Cs2Pb2I2Cl3Br (Amm2)

This crystal was modelled from Cs2Pb2Cl5Br (Amm2; itself a constructed crystal) by replacing 40% of the Cl by I in an ordered pattern.

How was it computed?
r2SCAN: meta-GGA DFT (our DFT code), gave the structure
HSE06: hybrid DFT (our DFT code), at the r2SCAN geometry
PBEsol: plane-wave DFT (our DFT code), relaxed for itself

Computing times, on virtual CPUs of a shared AMD EPYC server
Method | k-points | One run
r2SCAN (our DFT code) | 5×3×3 | 70 s on 1 CPU
PBEsol (our DFT code) | 5×3×3 | 34 s on 1 CPU
r2SCAN+SOC (our DFT code) | 5×3×3 | 69 s on 2 CPUs
B3LYP (VASP) | 3×2×2 | not given
HSE06 (our DFT code) | 3×2×2 | 79 s on 1 CPU
One run is the wall time to compute the 10-atom cell from scratch, at fixed geometry with those k-points, plus any analysis of its bands, orbitals and charges, which differs between methods.

Spin-orbit coupling is left out of the properties listed below, though the crystal holds I and Pb. The formation energy's elemental references include the Br2 molecule and the I2 molecule.

Where are the atoms?
The crystal is orthorhombic (Amm2). Its primitive cell in extended XYZ format, in Å:
10
Lattice="6.3829 0 0 0 5.6953 5.5385 0 -5.6953 5.5385" pbc="T T T"
Cl 3.191 0 7.234
Cl 3.191 -3.642 5.276
Cl 3.191 3.642 5.276
I 0 2.762 8.106
I 0 -2.762 8.106
Br 3.191 0 3.217
Cs 0 0 10.972
Cs 0 0 5.291
Pb 3.191 2.758 8.034
Pb 3.191 -2.758 8.034

Pb has 1 Br at 3.02, 3 Cl at 2.87 to 2.90 and 2 I at 3.19 Å.

What does the calculation predict?
Property | r2SCAN | HSE06 | PBEsol
Band gap (eV) | 2.09 | 2.34 | 1.58
Formation energy (eV/atom) | −1.596 | n/a | −1.412
Volume per atom (Å³) | 40.27 | n/a | 38.64
Bulk modulus (GPa) | n/a | n/a | 19
Harmonic-mean electron mass (m_e) | 0.209 | n/a | 0.182
Harmonic-mean hole mass (m_e) | 0.24 | n/a | 0.21

In r2SCAN the gap is direct; the valence edge is mainly I p, Cl p and Pb s; the conduction edge is mainly Pb p.

What is known of its stability?
At 0 K, r2SCAN finds a vibration that is very soft or unstable.